Relaxed surfaces of CrBO3 (R-3c)

Miller indices refer to the conventional cell with roughly a = 4.6 Å, c = 14.2 Å. A slab's termination, or an adsorbate's site, needn't be the most stable one. Unless it was free, the lattice is the bulk crystal's, which may come from another functional.

A (10-14) slab (8 B, 8 Cr and 24 O atoms), relaxed in RPBE:
40
Lattice="4.6476 0 0 0 7.2474 0 0 0 24.0205" pbc="T T F"
O 0.777 2.549 7.188
O 3.871 6.173 7.188
O 3.281 3.487 7.823
O 1.367 7.11 7.823
B 0.045 3.451 7.9
B 4.602 7.074 7.9
Cr 2.255 1.692 8.041
Cr 2.393 5.315 8.041
O 3.948 0.738 8.768
O 0.7 4.361 8.768
O 1.626 1.92 9.871
O 3.022 5.544 9.871
Cr 4.631 0.995 10.633
O 3.715 2.819 10.641
Cr 0.016 4.619 10.633
O 0.933 6.443 10.641
B 2.33 2.826 10.672
B 2.318 6.45 10.672
O 3.015 0.087 11.474
O 1.632 3.711 11.474
O 0.692 1.272 12.546
O 3.956 4.896 12.546
B 4.641 2.156 13.349
B 0.006 5.78 13.349
Cr 2.308 0.364 13.388
O 3.257 2.164 13.379
Cr 2.34 3.988 13.388
O 1.391 5.788 13.379
O 0.698 3.063 14.149
O 3.949 6.686 14.149
O 1.624 0.622 15.253
O 3.024 4.245 15.253
Cr 0.069 3.291 15.98
Cr 4.579 6.915 15.98
B 2.279 1.532 16.121
B 2.369 5.156 16.121
O 3.69 1.496 16.198
O 0.957 5.12 16.198
O 1.547 2.434 16.833
O 3.1 6.058 16.833

A (10-14) slab with OH added as an adsorbate (16 B, 16 Cr, 1 H and 49 O atoms, net moment 1 μB), relaxed in RPBE with the first 40 atoms held:
82
Lattice="4.6476 7.2474 0 -4.6476 7.2474 0 0 0 24.0205" pbc="T T F"
O 0.777 2.549 5.938
O -0.777 6.173 5.938
O 3.871 6.173 5.938
O 0.777 9.796 5.938
O -1.367 3.487 6.573
B 0.045 3.451 6.65
O -3.281 7.11 6.573
B -0.045 7.074 6.65
O 1.367 7.11 6.573
O -1.367 10.734 6.573
B 0.045 10.698 6.65
B -0.045 14.322 6.65
Cr -2.255 5.315 6.791
Cr 2.393 5.315 6.791
Cr -2.393 8.939 6.791
Cr 2.255 8.939 6.791
O 0.7 4.361 7.518
O -0.7 7.985 7.518
O 3.948 7.985 7.518
O 0.7 11.609 7.518
O -1.626 5.544 8.621
O 3.022 5.544 8.621
O -3.022 9.168 8.621
O 1.626 9.168 8.621
Cr -0.016 0.995 9.383
O -0.933 2.819 9.391
Cr 0.016 4.619 9.383
O -3.715 6.443 9.391
O 0.933 6.443 9.391
B -2.33 6.45 9.422
B 2.318 6.45 9.422
Cr -0.016 8.243 9.383
B -2.318 10.074 9.422
O -0.933 10.066 9.391
B 2.33 10.074 9.422
Cr 0.016 11.866 9.383
O 1.632 3.711 10.224
O -1.632 7.335 10.224
O 3.015 7.335 10.224
O 1.632 10.959 10.224
O 0.696 1.262 11.292
O -0.69 4.908 11.307
O 0.693 8.515 11.292
O -0.69 12.146 11.293
B -0.004 2.146 12.089
Cr -2.298 3.989 12.117
Cr 2.337 3.989 12.125
O -3.252 5.786 12.126
B -0.004 5.802 12.13
O 1.391 5.789 12.13
Cr 2.297 7.603 12.136
O -1.389 9.41 12.124
B -0.006 9.399 12.096
O 3.258 9.404 12.124
B 0.011 13.027 12.096
Cr -2.314 7.6 12.151
O 0.702 3.053 12.889
O -0.679 6.703 12.94
O 3.95 6.681 12.901
O 0.702 10.309 12.887
O -1.606 4.248 13.973
O -3.021 7.871 14.014
O 1.61 7.86 14.021
O -1.613 11.481 13.987
Cr 0.068 3.28 14.709
Cr 0.075 10.543 14.711
Cr -0.059 14.165 14.719
B -2.273 5.155 14.813
O 0.972 5.095 14.922
B 2.381 5.128 14.858
O 3.691 8.736 14.932
B -2.365 8.791 14.874
B 2.279 8.8 14.851
O 0.969 12.382 14.907
Cr -0.002 6.928 14.958
O -0.959 8.78 14.957
O -1.556 6.077 15.526
O 1.594 9.769 15.517
O 1.534 2.441 15.579
O 3.115 6.017 15.595
O 0.703 7.274 16.547
H 1.519 6.73 16.667

A (10-14) slab with OH added as an adsorbate (16 B, 16 Cr, 1 H and 49 O atoms, net moment 1 μB), relaxed in RPBE with the first 40 atoms held:
82
Lattice="4.6476 7.2474 0 -4.6476 7.2474 0 0 0 24.0205" pbc="T T F"
O 0.777 2.549 5.938
O -0.777 6.173 5.938
O 3.871 6.173 5.938
O 0.777 9.796 5.938
O -1.367 3.487 6.573
B 0.045 3.451 6.65
O -3.281 7.11 6.573
B -0.045 7.074 6.65
O 1.367 7.11 6.573
O -1.367 10.734 6.573
B 0.045 10.698 6.65
B -0.045 14.322 6.65
Cr -2.255 5.315 6.791
Cr 2.393 5.315 6.791
Cr -2.393 8.939 6.791
Cr 2.255 8.939 6.791
O 0.7 4.361 7.518
O -0.7 7.985 7.518
O 3.948 7.985 7.518
O 0.7 11.609 7.518
O -1.626 5.544 8.621
O 3.022 5.544 8.621
O -3.022 9.168 8.621
O 1.626 9.168 8.621
Cr -0.016 0.995 9.383
O -0.933 2.819 9.391
Cr 0.016 4.619 9.383
O -3.715 6.443 9.391
O 0.933 6.443 9.391
B -2.33 6.45 9.422
B 2.318 6.45 9.422
Cr -0.016 8.243 9.383
B -2.318 10.074 9.422
O -0.933 10.066 9.391
B 2.33 10.074 9.422
Cr 0.016 11.866 9.383
O 1.632 3.711 10.224
O -1.632 7.335 10.224
O 3.015 7.335 10.224
O 1.632 10.959 10.224
O 0.689 1.268 11.298
O -0.691 4.897 11.287
O 0.699 8.529 11.299
O -0.69 12.136 11.298
O -1.386 2.16 12.132
B 0.004 2.162 12.117
Cr -2.297 3.999 12.143
Cr 2.329 3.973 12.148
O -3.258 5.787 12.141
B 0.014 5.776 12.085
O 1.394 5.785 12.11
Cr -2.357 7.616 12.131
Cr 2.317 7.607 12.122
O -1.388 9.413 12.122
B -0.003 9.409 12.108
B 0.006 13.017 12.104
O 0.707 3.053 12.92
O -0.694 6.705 12.868
O 3.948 6.665 12.916
O 0.702 10.303 12.928
O -1.585 4.261 13.94
O 1.587 7.817 13.977
O -3.06 7.867 14.004
O -1.627 11.494 14.022
Cr -0.13 6.965 14.673
Cr -0.044 14.114 14.747
Cr -0.061 3.337 14.805
Cr 0.066 10.555 14.753
O 0.931 5.179 14.905
B 2.344 5.17 14.866
B 2.247 8.684 14.872
O 3.648 8.689 14.936
B -2.433 8.818 14.85
O -1.007 8.792 14.891
O 1.037 12.269 15.142
B -2.117 4.923 15.174
O -1.515 6.242 15.469
O 1.486 2.454 15.58
O 3.1 6.049 15.586
O 1.466 9.52 15.628
O -1.418 4.037 16.238
H -2.044 3.278 16.385
